Relaxed surfaces of Ba3VO5 (I4/mcm)

Miller indices refer to the conventional cell with roughly a = 7.3 Å, c = 11.9 Å. A slab's termination, or an adsorbate's site, needn't be the most stable one. Unless it was free, the lattice is the bulk crystal's, which may come from another functional.

A (112) slab with H2O added as an adsorbate (12 Ba, 2 H, 21 O and 4 V atoms), relaxed in r2SCAN+U with the first 12 atoms held:
39
Lattice="7.8594 0 0 0 10.2805 0 0 0 23.5769" pbc="T T F"
Ba 5.128 0.768 6.713
O 7.43 2.021 6.856
Ba 1.041 10.204 6.932
Ba 3.847 7.182 7.767
O 6.403 9.099 8.034
O 3.186 0.163 8.156
O 6.359 6.357 8.177
O 1.056 7.798 8.234
V 7.301 2.583 8.526
V 7.228 7.705 8.656
O 5.529 2.32 8.871
O 3.499 5.186 8.966
Ba 2.93 2.731 9.093
O 0.343 1.211 9.381
O 0.123 3.936 9.455
O 7.24 7.757 10.394
Ba 5.583 5.043 10.465
Ba 1.578 5.885 10.469
Ba 1.828 9.634 10.516
Ba 5.641 0.107 10.553
O 3.934 7.756 10.555
O 3.29 1.261 11.41
O 2.866 3.927 11.7
Ba 0.457 2.602 11.877
O 5.692 2.757 12.066
V 3.964 7.666 12.3
O 7.781 10.241 12.328
V 3.93 2.626 12.418
O 0.02 5.229 12.659
O 2.28 7.592 12.732
O 4.888 8.985 12.795
O 4.784 6.258 12.884
H 7.507 0.279 13.196
Ba 7.273 7.703 13.156
O 3.847 3.083 14.104
Ba 2.21 5.078 14.082
Ba 6.191 4.194 14.373
O 0.567 2.977 14.56
H 1.023 2.332 15.109

A (112) slab with H2O added as an adsorbate (12 Ba, 2 H, 21 O and 4 V atoms, net moment 2 μB), relaxed in r2SCAN+U with the first 12 atoms held:
39
Lattice="7.8594 0 0 0 10.2805 0 0 0 23.5769" pbc="T T F"
Ba 5.128 0.768 6.713
O 7.43 2.021 6.856
Ba 1.041 10.204 6.932
Ba 3.847 7.182 7.767
O 6.403 9.099 8.034
O 3.186 0.163 8.156
O 6.359 6.357 8.177
O 1.056 7.798 8.234
V 7.301 2.583 8.526
V 7.228 7.705 8.656
O 5.529 2.32 8.871
O 3.499 5.186 8.966
Ba 2.912 2.708 9.081
O 0.398 1.234 9.313
O 0.072 3.916 9.543
O 7.234 7.709 10.386
Ba 5.707 0.087 10.538
Ba 5.53 5.029 10.461
Ba 1.557 5.814 10.497
Ba 1.834 9.619 10.469
O 4.023 7.723 10.581
O 3.286 1.272 11.299
O 3.082 4.006 11.62
Ba 0.469 2.401 12.023
O 7.802 10.241 12.101
V 4.015 7.713 12.305
V 3.815 2.565 12.445
O 5.573 2.853 12.44
O 2.334 7.634 12.734
O 4.868 9.066 12.807
O 0.194 5.046 12.899
O 4.827 6.317 12.956
Ba 7.412 8.184 13.194
O 2.788 2.594 13.892
Ba 2.332 5.227 14.078
Ba 6.19 4.59 14.372
H 3.494 2.931 15.132
O 4.013 3.504 15.846
H 3.805 3.161 16.72

A (112) slab with H2O added as an adsorbate (12 Ba, 2 H, 21 O and 4 V atoms), relaxed in r2SCAN+U with the first 12 atoms held:
39
Lattice="7.8594 0 0 0 10.2805 0 0 0 23.5769" pbc="T T F"
Ba 5.128 0.768 6.713
O 7.43 2.021 6.856
Ba 1.041 10.204 6.932
Ba 3.847 7.182 7.767
O 6.403 9.099 8.034
O 3.186 0.163 8.156
O 6.359 6.357 8.177
O 1.056 7.798 8.234
V 7.301 2.583 8.526
V 7.228 7.705 8.656
O 5.529 2.32 8.871
O 3.499 5.186 8.966
Ba 2.931 2.719 9.092
O 0.378 1.225 9.354
O 0.101 3.935 9.485
O 7.237 7.752 10.388
Ba 5.582 0.01 10.488
Ba 5.55 5.09 10.497
Ba 1.605 5.896 10.454
O 3.888 7.851 10.52
Ba 1.808 9.6 10.525
O 3.275 1.231 11.426
O 2.892 3.904 11.708
Ba 0.448 2.583 11.894
O 5.692 2.762 12.109
O 7.744 -0.001 12.313
V 3.99 7.702 12.344
V 3.922 2.568 12.429
O 0.019 5.228 12.689
O 2.228 7.526 12.719
O 5.079 8.996 12.755
H 7.064 0.209 12.965
O 4.811 6.241 13.071
Ba 7.317 7.714 13.062
Ba 2.283 5.098 13.973
O 3.814 3.005 14.121
Ba 6.137 4.216 14.265
O 0.556 3.128 14.703
H 1.076 2.435 15.118

A (112) slab with NH3 added as an adsorbate (12 Ba, 3 H, 1 N, 20 O and 4 V atoms), relaxed in r2SCAN+U with the first 12 atoms held:
40
Lattice="7.8594 0 0 0 10.2805 0 0 0 23.5769" pbc="T T F"
Ba 5.128 0.768 6.713
O 7.43 2.021 6.856
Ba 1.041 10.204 6.932
Ba 3.847 7.182 7.767
O 6.403 9.099 8.034
O 3.186 0.163 8.156
O 6.359 6.357 8.177
O 1.056 7.798 8.234
V 7.301 2.583 8.526
V 7.228 7.705 8.656
O 5.529 2.32 8.871
O 3.499 5.186 8.966
Ba 2.941 2.706 9.112
O 0.406 1.245 9.333
O 0.082 3.935 9.505
Ba 5.577 5.072 10.447
O 7.227 7.71 10.385
Ba 1.553 5.845 10.486
Ba 1.842 9.628 10.526
Ba 5.733 0.096 10.604
O 4.002 7.694 10.591
O 3.332 1.276 11.454
O 2.844 3.927 11.725
Ba 0.413 2.456 11.888
O 5.684 2.857 12.148
O 7.844 10.233 12.154
V 4.006 7.666 12.317
V 3.914 2.648 12.449
O 0.102 5.171 12.835
O 2.323 7.622 12.751
O 4.89 9 12.823
O 4.776 6.246 12.943
Ba 7.393 8.076 13.195
Ba 2.261 5.225 14.066
O 3.756 3.099 14.155
Ba 6.17 4.346 14.309
H 0.725 1.263 14.647
H 1.99 2.281 14.804
N 0.965 2.221 14.905
H 0.791 2.284 15.905

A (112) slab with NH3 added as an adsorbate (12 Ba, 3 H, 1 N, 20 O and 4 V atoms, net moment 2 μB), relaxed in r2SCAN+U with the first 12 atoms held:
40
Lattice="7.8594 0 0 0 10.2805 0 0 0 23.5769" pbc="T T F"
Ba 5.128 0.768 6.713
O 7.43 2.021 6.856
Ba 1.041 10.204 6.932
Ba 3.847 7.182 7.767
O 6.403 9.099 8.034
O 3.186 0.163 8.156
O 6.359 6.357 8.177
O 1.056 7.798 8.234
V 7.301 2.583 8.526
V 7.228 7.705 8.656
O 5.529 2.32 8.871
O 3.499 5.186 8.966
Ba 2.936 2.7 9.103
O 0.387 1.238 9.347
O 0.092 3.932 9.497
Ba 5.568 5.059 10.438
O 7.236 7.697 10.39
Ba 1.567 5.839 10.489
Ba 1.824 9.63 10.543
Ba 5.723 0.11 10.599
O 4 7.722 10.576
O 3.314 1.274 11.431
O 2.867 3.938 11.701
Ba 0.434 2.474 11.903
O 5.683 2.839 12.074
O 7.807 10.223 12.198
V 4.016 7.674 12.304
V 3.924 2.646 12.424
O 2.333 7.597 12.744
O 4.891 9.009 12.823
O 0.169 5.064 12.902
O 4.818 6.263 12.91
Ba 7.382 8.014 13.186
H 7.297 0.764 13.807
O 3.8 3.102 14.12
Ba 2.337 5.224 14.084
Ba 6.162 4.298 14.336
N 7.006 1.405 14.581
H 6.014 1.22 14.708
H 7.472 1.089 15.427

A (112) slab with NH3 added as an adsorbate (12 Ba, 3 H, 1 N, 20 O and 4 V atoms), relaxed in r2SCAN+U with the first 12 atoms held:
40
Lattice="7.8594 0 0 0 10.2805 0 0 0 23.5769" pbc="T T F"
Ba 5.128 0.768 6.713
O 7.43 2.021 6.856
Ba 1.041 10.204 6.932
Ba 3.847 7.182 7.767
O 6.403 9.099 8.034
O 3.186 0.163 8.156
O 6.359 6.357 8.177
O 1.056 7.798 8.234
V 7.301 2.583 8.526
V 7.228 7.705 8.656
O 5.529 2.32 8.871
O 3.499 5.186 8.966
Ba 2.932 2.719 9.091
O 0.378 1.227 9.357
O 0.098 3.935 9.485
O 7.238 7.748 10.388
Ba 5.586 0.013 10.497
Ba 5.549 5.089 10.492
Ba 1.607 5.895 10.455
O 3.89 7.845 10.518
Ba 1.819 9.599 10.521
O 3.278 1.238 11.423
O 2.884 3.907 11.708
Ba 0.448 2.575 11.887
O 5.692 2.765 12.108
V 3.994 7.696 12.343
O 7.752 10.27 12.293
V 3.922 2.578 12.427
O 0.036 5.216 12.705
O 2.233 7.517 12.721
O 5.079 8.991 12.755
H 7.131 0.223 12.993
O 4.821 6.236 13.068
Ba 7.319 7.718 13.062
Ba 2.279 5.115 13.986
O 3.8 3.015 14.118
Ba 6.157 4.23 14.261
N 0.59 3.001 14.935
H 1.523 2.583 14.997
H 0.08 2.408 15.597

A (111) slab (24 Ba, 40 O and 8 V atoms), relaxed in r2SCAN+U with the first 26 atoms held:
72
Lattice="10.2805 0 0 -5.1402 12.9544 0 0 0 25.2365" pbc="T T F"
O -2.57 12.151 9.64
O 2.57 5.586 9.844
O 0 3.418 10.185
O 5.14 3.418 10.185
Ba -0.724 9.895 10.185
Ba 5.864 9.895 10.185
O 7.71 1.249 10.527
O -2.57 7.638 10.731
Ba 2.57 3.131 10.85
O 1.174 11.598 10.921
O 3.966 11.598 10.921
Ba 0 6.146 11.365
Ba 5.14 6.146 11.365
V -2.57 12.624 11.365
V 2.57 12.624 11.365
O 1.174 0.695 11.808
O 3.966 0.695 11.808
Ba 2.57 9.162 11.88
O 7.71 4.654 11.999
O -2.57 11.044 12.203
Ba -0.724 2.398 12.544
Ba 5.864 2.398 12.544
O 0 8.875 12.544
O 5.14 8.875 12.544
O 2.57 6.707 12.886
O 7.71 0.141 13.09
V 7.632 1.693 6.838
Ba -0.056 8.144 7.08
O 9.128 2.406 7.228
O 6.285 2.667 7.195
Ba -2.696 11.099 7.225
O 2.162 6.68 7.334
O 7.429 0.18 7.538
O -0.062 10.537 7.65
Ba 0.762 4.241 7.946
Ba 4.401 4.441 7.923
O 5.218 11.3 8.002
O -2.475 8.711 8.158
O 2.724 2.538 8.327
Ba 2.66 10.693 8.308
O -1.186 6.149 8.548
O 6.277 6.01 8.93
V -2.641 7.118 9.004
V 2.544 7.176 8.999
Ba 0.034 0.648 9.124
Ba 4.965 0.932 9.095
O 1.131 8.229 9.442
Ba 7.729 3.788 9.51
O 3.881 8.205 9.553
O 1.25 4.099 13.174
Ba -2.59 8.506 13.219
O 3.994 4.04 13.305
Ba 0.175 11.363 13.634
Ba 5.105 11.645 13.605
V 2.594 5.117 13.731
V 7.779 5.175 13.726
O -1.143 6.286 13.804
O 6.317 6.137 14.177
Ba 2.479 1.6 14.421
O 2.417 9.756 14.402
O 7.615 3.582 14.573
O -0.073 0.993 14.723
Ba 0.738 7.854 14.806
Ba 4.377 8.05 14.784
O 5.214 1.747 15.082
O -2.291 12.114 15.197
O 2.978 5.615 15.396
Ba 7.836 1.193 15.505
O -1.145 9.627 15.535
O 6.293 9.885 15.502
Ba 5.194 4.144 15.65
V -2.493 10.6 15.894

A (111) slab with OH added as an adsorbate (24 Ba, 1 H, 41 O and 8 V atoms, net moment 1 μB), relaxed in r2SCAN+U with the first 23 atoms held:
74
Lattice="10.2805 0 0 -5.1402 12.9544 0 0 0 25.2365" pbc="T T F"
V 7.632 1.693 6.84
Ba -0.056 8.144 7.083
O 9.128 2.406 7.23
O 6.285 2.667 7.198
Ba -2.696 11.099 7.227
O 2.162 6.68 7.336
O 7.429 0.18 7.541
O -0.062 10.537 7.652
Ba 0.762 4.241 7.948
Ba 4.401 4.441 7.925
O 5.218 11.3 8.005
O -2.475 8.711 8.161
O 2.724 2.538 8.33
Ba 2.66 10.693 8.31
O -1.186 6.149 8.55
O 6.277 6.01 8.932
V -2.641 7.118 9.006
V 2.544 7.176 9.002
Ba 0.034 0.648 9.127
Ba 4.965 0.932 9.098
O 1.131 8.229 9.445
Ba 7.729 3.788 9.513
O 3.881 8.205 9.556
O -2.43 12.213 9.642
O 2.735 5.585 9.822
O 5.195 3.254 10.139
O 0.054 3.609 10.212
Ba 5.801 9.812 10.165
Ba -0.768 9.938 10.188
O 7.912 1.299 10.594
O -2.602 7.71 10.713
Ba 2.604 3.15 10.881
O 3.861 11.595 10.875
O 1.086 11.703 10.868
Ba -0.018 6.175 11.28
V 2.499 12.674 11.342
Ba 5.134 6.21 11.429
V -2.591 12.644 11.401
O 1.11 0.702 11.698
Ba 2.505 9.199 11.871
O 7.712 4.597 12.034
O 3.865 0.723 12.057
O -2.677 11.054 12.181
O 5.07 8.755 12.537
Ba -0.669 2.536 12.585
Ba 5.859 2.457 12.563
O -0.066 9.102 12.617
O 2.261 6.73 12.868
O 7.421 0.114 13.103
O 4.073 4.284 13.216
Ba -2.611 8.551 13.247
O 1.362 3.964 13.289
Ba 4.994 11.67 13.549
Ba 0.052 11.469 13.631
V 2.579 5.182 13.729
V 7.803 5.207 13.736
O -1.1 6.299 13.732
O 6.382 6.202 14.208
O 2.497 9.75 14.404
Ba 2.504 1.62 14.458
O 7.62 3.632 14.618
O -0.194 0.964 14.67
Ba 0.706 7.943 14.803
Ba 4.376 8.125 14.846
O 5.083 1.902 15.116
O -2.279 12.128 15.286
O 2.989 5.728 15.371
O 6.315 9.973 15.385
Ba 7.768 1.211 15.483
O -1.251 9.679 15.514
Ba 5.199 4.274 15.668
V -2.544 10.648 16.015
O -2.638 10.797 17.826
H -2.264 11.608 18.179

A (111) slab with OH added as an adsorbate (24 Ba, 1 H, 41 O and 8 V atoms, net moment 1 μB), relaxed in r2SCAN+U with the first 23 atoms held:
74
Lattice="10.2805 0 0 -5.1402 12.9544 0 0 0 25.2365" pbc="T T F"
V 7.632 1.693 6.84
Ba -0.056 8.144 7.083
O 9.128 2.406 7.23
O 6.285 2.667 7.198
Ba -2.696 11.099 7.227
O 2.162 6.68 7.336
O 7.429 0.18 7.541
O -0.062 10.537 7.652
Ba 0.762 4.241 7.948
Ba 4.401 4.441 7.925
O 5.218 11.3 8.005
O -2.475 8.711 8.161
O 2.724 2.538 8.33
Ba 2.66 10.693 8.31
O -1.186 6.149 8.55
O 6.277 6.01 8.932
V -2.641 7.118 9.006
V 2.544 7.176 9.002
Ba 0.034 0.648 9.127
Ba 4.965 0.932 9.098
O 1.131 8.229 9.445
Ba 7.729 3.788 9.513
O 3.881 8.205 9.556
O -2.399 12.217 9.627
O 2.728 5.585 9.825
O 5.194 3.275 10.138
O 0.049 3.591 10.209
Ba 5.798 9.805 10.161
Ba -0.767 9.935 10.185
O 7.903 1.296 10.584
O -2.602 7.708 10.715
Ba 2.602 3.147 10.877
O 3.887 11.611 10.877
O 1.117 11.67 10.87
Ba -0.026 6.166 11.285
V 2.509 12.67 11.34
Ba 5.132 6.202 11.424
V -2.594 12.636 11.383
O 1.135 0.705 11.79
O 3.905 0.715 11.922
Ba 2.501 9.199 11.87
O 7.712 4.598 12.036
O -2.787 11.05 12.147
O 5.053 8.744 12.542
Ba -0.687 2.535 12.582
Ba 5.852 2.454 12.551
O -0.089 9.121 12.621
O 2.238 6.74 12.873
O 7.429 0.12 13.1
O 4.048 4.273 13.209
Ba -2.628 8.555 13.244
O 1.334 3.982 13.273
Ba 5.009 11.68 13.548
Ba 0.075 11.473 13.635
V 2.562 5.186 13.721
V 7.787 5.21 13.739
O -1.12 6.309 13.738
O 6.36 6.197 14.204
Ba 2.455 1.627 14.429
O 2.467 9.756 14.405
O 7.602 3.633 14.619
O -0.198 0.983 14.687
Ba 0.687 7.949 14.806
Ba 4.355 8.124 14.843
O 5.063 1.877 15.086
O -2.323 12.121 15.193
O 2.976 5.719 15.366
O 6.303 9.962 15.396
Ba 7.763 1.213 15.483
O -1.253 9.708 15.523
Ba 5.175 4.253 15.653
V -2.561 10.673 15.993
O -2.653 10.882 17.798
H -2.166 11.623 18.166

A (111) slab (24 Ba, 40 O and 8 V atoms), relaxed in r2SCAN+U with the first 23 atoms held:
72
Lattice="10.2805 0 0 -5.1402 12.9544 0 0 0 25.2365" pbc="T T F"
V 7.632 1.693 6.84
Ba -0.056 8.144 7.083
O 9.128 2.406 7.23
O 6.285 2.667 7.198
Ba -2.696 11.099 7.227
O 2.162 6.68 7.336
O 7.429 0.18 7.541
O -0.062 10.537 7.652
Ba 0.762 4.241 7.948
Ba 4.401 4.441 7.925
O 5.218 11.3 8.005
O -2.475 8.711 8.161
O 2.724 2.538 8.33
Ba 2.66 10.693 8.31
O -1.186 6.149 8.55
O 6.277 6.01 8.932
V -2.641 7.118 9.006
V 2.544 7.176 9.002
Ba 0.034 0.648 9.127
Ba 4.965 0.932 9.098
O 1.131 8.229 9.445
Ba 7.729 3.788 9.513
O 3.881 8.205 9.556
O -2.396 12.212 9.635
O 2.725 5.585 9.826
O 5.194 3.278 10.136
O 0.048 3.59 10.208
Ba 5.798 9.808 10.16
Ba -0.767 9.937 10.188
O 7.902 1.298 10.579
O -2.6 7.708 10.716
Ba 2.601 3.142 10.876
O 3.887 11.614 10.874
O 1.119 11.67 10.869
Ba -0.02 6.154 11.282
V 2.51 12.673 11.334
Ba 5.126 6.202 11.42
V -2.596 12.633 11.392
O 1.138 0.71 11.797
O 3.908 0.714 11.915
Ba 2.499 9.201 11.864
O 7.716 4.594 12.036
O -2.815 11.047 12.15
Ba 5.854 2.456 12.546
O 5.053 8.745 12.538
Ba -0.686 2.529 12.585
O -0.098 9.138 12.637
O 2.249 6.747 12.872
O 7.437 0.128 13.096
O 4.044 4.271 13.207
Ba -2.631 8.554 13.236
O 1.324 4 13.256
Ba 4.99 11.678 13.556
V 2.56 5.188 13.718
V 7.791 5.213 13.735
O -1.121 6.318 13.73
Ba 0.108 11.479 13.651
O 6.361 6.199 14.197
Ba 2.464 1.626 14.431
O 2.465 9.775 14.395
O 7.613 3.643 14.626
O -0.2 0.985 14.696
Ba 0.689 7.945 14.804
Ba 4.346 8.123 14.833
O 5.085 1.891 15.078
O -2.278 12.156 15.186
O 2.966 5.713 15.366
Ba 7.758 1.225 15.485
O 6.232 9.967 15.466
Ba 5.178 4.26 15.646
O -1.226 9.648 15.628
V -2.555 10.659 15.905

A (111) slab with O added as an adsorbate (24 Ba, 41 O and 8 V atoms), relaxed in r2SCAN+U with the first 23 atoms held:
73
Lattice="10.2805 0 0 -5.1402 12.9544 0 0 0 25.2365" pbc="T T F"
V 7.632 1.693 6.84
Ba -0.056 8.144 7.083
O 9.128 2.406 7.23
O 6.285 2.667 7.198
Ba -2.696 11.099 7.227
O 2.162 6.68 7.336
O 7.429 0.18 7.541
O -0.062 10.537 7.652
Ba 0.762 4.241 7.948
Ba 4.401 4.441 7.925
O 5.218 11.3 8.005
O -2.475 8.711 8.161
O 2.724 2.538 8.33
Ba 2.66 10.693 8.31
O -1.186 6.149 8.55
O 6.277 6.01 8.932
V -2.641 7.118 9.006
V 2.544 7.176 9.002
Ba 0.034 0.648 9.127
Ba 4.965 0.932 9.098
O 1.131 8.229 9.445
Ba 7.729 3.788 9.513
O 3.881 8.205 9.556
O -2.406 12.262 9.523
O 2.731 5.596 9.832
Ba 5.797 9.801 10.114
Ba -0.761 9.956 10.147
O 5.211 3.319 10.154
O 0.062 3.701 10.3
O 7.932 1.328 10.61
O -2.574 7.681 10.724
O 1.159 11.659 10.833
Ba 2.614 3.15 10.944
O 3.896 11.622 10.871
Ba 0.003 6.272 11.241
V -2.586 12.625 11.294
V 2.526 12.687 11.334
Ba 5.086 6.246 11.4
O 1.115 0.681 11.652
O 3.98 0.682 11.666
Ba 2.52 9.195 11.909
O -2.761 10.959 11.886
O 7.633 4.673 12.109
Ba 5.753 2.437 12.565
O 5.079 8.737 12.567
O -0.091 9.069 12.603
Ba -0.549 2.514 12.665
O 2.173 6.651 12.915
O 7.389 0.133 13.091
O 4.177 4.47 13.203
Ba -2.621 8.642 13.254
Ba -0.035 11.562 13.482
Ba 5.104 11.693 13.478
O 1.543 3.731 13.606
V 7.814 5.199 13.735
V 2.586 5.147 13.821
O -1.052 6.137 13.821
O 6.497 6.203 14.177
O 2.507 9.687 14.426
O -2.536 12.169 14.377
O 7.76 3.746 14.679
O -0.242 0.979 14.766
Ba 0.659 8.098 14.856
Ba 4.396 8.207 14.93
O 5.191 1.943 15.143
Ba 2.198 1.469 15.352
O 3.036 5.76 15.447
O 6.28 10.073 15.373
Ba 7.67 1.088 15.499
O -1.169 10.083 15.494
Ba 5.187 4.295 15.674
V -2.598 11.052 15.706
O -2.697 12.066 17.02

A (111) slab with O added as an adsorbate (24 Ba, 41 O and 8 V atoms, net moment 2 μB), relaxed in r2SCAN+U with the first 23 atoms held:
73
Lattice="10.2805 0 0 -5.1402 12.9544 0 0 0 25.2365" pbc="T T F"
V 7.632 1.693 6.84
Ba -0.056 8.144 7.083
O 9.128 2.406 7.23
O 6.285 2.667 7.198
Ba -2.696 11.099 7.227
O 2.162 6.68 7.336
O 7.429 0.18 7.541
O -0.062 10.537 7.652
Ba 0.762 4.241 7.948
Ba 4.401 4.441 7.925
O 5.218 11.3 8.005
O -2.475 8.711 8.161
O 2.724 2.538 8.33
Ba 2.66 10.693 8.31
O -1.186 6.149 8.55
O 6.277 6.01 8.932
V -2.641 7.118 9.006
V 2.544 7.176 9.002
Ba 0.034 0.648 9.127
Ba 4.965 0.932 9.098
O 1.131 8.229 9.445
Ba 7.729 3.788 9.513
O 3.881 8.205 9.556
O -2.407 12.263 9.512
O 2.74 5.602 9.848
Ba 5.796 9.806 10.117
Ba -0.757 9.948 10.15
O 5.194 3.326 10.169
O 0.077 3.662 10.266
O 7.93 1.309 10.593
O -2.596 7.682 10.722
O 1.147 11.666 10.824
Ba 2.601 3.131 10.908
O 3.887 11.603 10.891
Ba -0.081 6.216 11.267
V -2.587 12.63 11.282
V 2.518 12.68 11.331
Ba 5.18 6.25 11.39
O 1.106 0.675 11.648
O 3.976 0.689 11.651
Ba 2.523 9.211 11.921
O -2.75 10.968 11.888
O 7.719 4.59 12.051
Ba -0.622 2.511 12.622
Ba 5.796 2.459 12.565
O 5.078 8.733 12.567
O -0.069 9.115 12.613
O 2.249 6.623 13.004
O 7.381 0.143 13.086
O 4.07 4.501 13.174
Ba -2.62 8.609 13.268
O 1.423 3.932 13.5
Ba -0.081 11.605 13.46
Ba 5.122 11.72 13.48
O -1.1 6.305 13.741
V 2.595 5.139 13.801
V 7.807 5.205 13.75
O 6.403 6.19 14.273
O 2.531 9.612 14.44
O -2.56 12.173 14.393
O 7.604 3.608 14.621
O -0.233 1.002 14.769
Ba 0.587 8.143 14.871
Ba 4.46 8.198 14.922
O 4.982 1.954 15.12
Ba 2.251 1.441 15.443
O 6.265 10.085 15.4
Ba 7.706 1.144 15.475
O 2.888 5.454 15.459
O -1.177 10.109 15.513
Ba 5.258 4.244 15.727
V -2.612 11.061 15.723
O -2.702 12.096 17.027

A (111) slab with O added as an adsorbate (24 Ba, 41 O and 8 V atoms, net moment 2 μB), relaxed in r2SCAN+U with the first 23 atoms held:
73
Lattice="10.2805 0 0 -5.1402 12.9544 0 0 0 25.2365" pbc="T T F"
V 7.632 1.693 6.84
Ba -0.056 8.144 7.083
O 9.128 2.406 7.23
O 6.285 2.667 7.198
Ba -2.696 11.099 7.227
O 2.162 6.68 7.336
O 7.429 0.18 7.541
O -0.062 10.537 7.652
Ba 0.762 4.241 7.948
Ba 4.401 4.441 7.925
O 5.218 11.3 8.005
O -2.475 8.711 8.161
O 2.724 2.538 8.33
Ba 2.66 10.693 8.31
O -1.186 6.149 8.55
O 6.277 6.01 8.932
V -2.641 7.118 9.006
V 2.544 7.176 9.002
Ba 0.034 0.648 9.127
Ba 4.965 0.932 9.098
O 1.131 8.229 9.445
Ba 7.729 3.788 9.513
O 3.881 8.205 9.556
O -2.403 12.261 9.513
O 2.744 5.599 9.84
Ba 5.794 9.806 10.115
Ba -0.761 9.949 10.149
O 5.194 3.327 10.17
O 0.081 3.663 10.273
O 7.925 1.314 10.604
O -2.598 7.684 10.722
O 1.155 11.656 10.828
Ba 2.602 3.131 10.904
O 3.891 11.612 10.888
Ba -0.094 6.225 11.262
V -2.587 12.63 11.282
V 2.517 12.68 11.334
Ba 5.18 6.25 11.383
O 1.113 0.683 11.647
O 3.981 0.685 11.652
Ba 2.518 9.213 11.915
O -2.762 10.97 11.89
O 7.725 4.59 12.052
Ba -0.615 2.517 12.628
Ba 5.795 2.461 12.563
O 5.068 8.728 12.566
O -0.077 9.117 12.612
O 2.188 6.589 12.963
O 7.369 0.14 13.088
O 4.064 4.51 13.174
Ba -2.625 8.609 13.269
Ba -0.081 11.602 13.461
Ba 5.124 11.714 13.476
O 1.444 3.898 13.575
O -1.103 6.307 13.745
V 2.589 5.145 13.804
V 7.805 5.205 13.751
O 6.398 6.19 14.267
O 2.529 9.598 14.433
O -2.558 12.168 14.394
O 7.597 3.61 14.624
O -0.243 0.991 14.765
Ba 0.586 8.134 14.865
Ba 4.461 8.192 14.925
O 4.977 1.96 15.121
Ba 2.246 1.443 15.424
O 2.908 5.544 15.439
O 6.267 10.081 15.402
Ba 7.701 1.145 15.473
O -1.177 10.103 15.518
Ba 5.251 4.255 15.719
V -2.61 11.057 15.726
O -2.702 12.091 17.031

A (111) slab (24 Ba, 40 O and 8 V atoms, net moment 2 μB), relaxed in r2SCAN+U with the first 23 atoms held:
72
Lattice="10.2805 0 0 -5.1402 12.9544 0 0 0 25.2365" pbc="T T F"
V 7.632 1.693 6.84
Ba -0.056 8.144 7.083
O 9.128 2.406 7.23
O 6.285 2.667 7.198
Ba -2.696 11.099 7.227
O 2.162 6.68 7.336
O 7.429 0.18 7.541
O -0.062 10.537 7.652
Ba 0.762 4.241 7.948
Ba 4.401 4.441 7.925
O 5.218 11.3 8.005
O -2.475 8.711 8.161
O 2.724 2.538 8.33
Ba 2.66 10.693 8.31
O -1.186 6.149 8.55
O 6.277 6.01 8.932
V -2.641 7.118 9.006
V 2.544 7.176 9.002
Ba 0.034 0.648 9.127
Ba 4.965 0.932 9.098
O 1.131 8.229 9.445
Ba 7.729 3.788 9.513
O 3.881 8.205 9.556
O -2.419 12.242 9.572
O 2.728 5.593 9.84
O 5.192 3.307 10.145
O 0.069 3.617 10.236
Ba 5.8 9.819 10.16
Ba -0.759 9.945 10.171
O 7.911 1.3 10.612
O -2.598 7.688 10.718
O 1.176 11.629 10.804
Ba 2.602 3.131 10.871
O 3.925 11.633 10.936
Ba -0.078 6.224 11.259
V -2.578 12.648 11.334
Ba 5.176 6.256 11.382
V 2.515 12.662 11.36
O 3.985 0.701 11.723
O 1.169 0.723 11.78
Ba 2.517 9.239 11.908
O 7.724 4.58 12.031
O -2.744 11.026 12.04
Ba 5.827 2.452 12.543
O 5.074 8.716 12.54
Ba -0.687 2.503 12.571
O -0.071 9.067 12.589
O 2.281 6.626 12.934
O 7.326 0.131 13.097
O 4.043 4.453 13.145
Ba -2.622 8.559 13.275
O 1.38 3.97 13.402
Ba -0.107 11.516 13.57
Ba 5.171 11.666 13.598
V 2.581 5.143 13.736
V 7.808 5.187 13.738
O -1.091 6.269 13.734
O 6.378 6.156 14.22
O 2.518 9.63 14.41
O 7.603 3.603 14.614
O -0.266 1.019 14.71
Ba 2.307 1.631 14.857
Ba 0.637 8.033 14.864
Ba 4.407 8.132 14.893
O -2.489 12.179 14.877
O 4.983 2.002 15.07
O 2.842 5.457 15.396
Ba 7.716 1.147 15.469
O -1.103 9.797 15.541
O 6.173 9.89 15.458
Ba 5.251 4.263 15.712
V -2.583 10.677 15.778

A (111) slab with O2H added as an adsorbate (24 Ba, 1 H, 42 O and 8 V atoms, net moment 1 μB), relaxed in r2SCAN+U with the first 23 atoms held:
75
Lattice="10.2805 0 0 -5.1402 12.9544 0 0 0 25.2365" pbc="T T F"
V 7.632 1.693 6.84
Ba -0.056 8.144 7.083
O 9.128 2.406 7.23
O 6.285 2.667 7.198
Ba -2.696 11.099 7.227
O 2.162 6.68 7.336
O 7.429 0.18 7.541
O -0.062 10.537 7.652
Ba 0.762 4.241 7.948
Ba 4.401 4.441 7.925
O 5.218 11.3 8.005
O -2.475 8.711 8.161
O 2.724 2.538 8.33
Ba 2.66 10.693 8.31
O -1.186 6.149 8.55
O 6.277 6.01 8.932
V -2.641 7.118 9.006
V 2.544 7.176 9.002
Ba 0.034 0.648 9.127
Ba 4.965 0.932 9.098
O 1.131 8.229 9.445
Ba 7.729 3.788 9.513
O 3.881 8.205 9.556
O -2.398 12.221 9.618
O 2.725 5.586 9.827
O 5.194 3.281 10.134
O 0.049 3.592 10.209
Ba 5.798 9.803 10.157
Ba -0.765 9.937 10.183
O 7.907 1.295 10.583
O -2.599 7.707 10.716
Ba 2.603 3.144 10.879
O 3.901 11.616 10.885
O 1.133 11.659 10.859
Ba -0.024 6.158 11.282
V 2.516 12.668 11.34
Ba 5.128 6.2 11.42
V -2.592 12.634 11.375
O 1.149 0.71 11.809
O 3.925 0.699 11.886
Ba 2.503 9.207 11.877
O 7.713 4.598 12.036
O -2.805 11.041 12.122
Ba 5.851 2.452 12.545
O 5.056 8.745 12.548
Ba -0.691 2.532 12.581
O -0.098 9.142 12.637
O 2.235 6.747 12.878
O 7.424 0.117 13.097
O 4.045 4.281 13.198
Ba -2.63 8.553 13.241
O 1.328 3.988 13.267
Ba 0.061 11.499 13.629
Ba 5.037 11.687 13.551
V 2.559 5.187 13.719
V 7.787 5.208 13.738
O -1.124 6.314 13.736
O 6.36 6.194 14.205
O 2.469 9.743 14.418
Ba 2.434 1.634 14.455
O 7.605 3.634 14.62
O -0.209 0.989 14.688
Ba 0.68 7.957 14.801
Ba 4.35 8.11 14.842
O 5.065 1.873 15.051
O -2.403 12.109 15.097
O 2.974 5.709 15.366
O 6.297 9.942 15.427
Ba 7.755 1.208 15.484
Ba 5.171 4.241 15.645
O -1.26 9.713 15.587
V -2.579 10.694 15.984
O -2.811 10.913 17.811
O -1.508 11.557 17.957
H -0.976 10.822 18.295
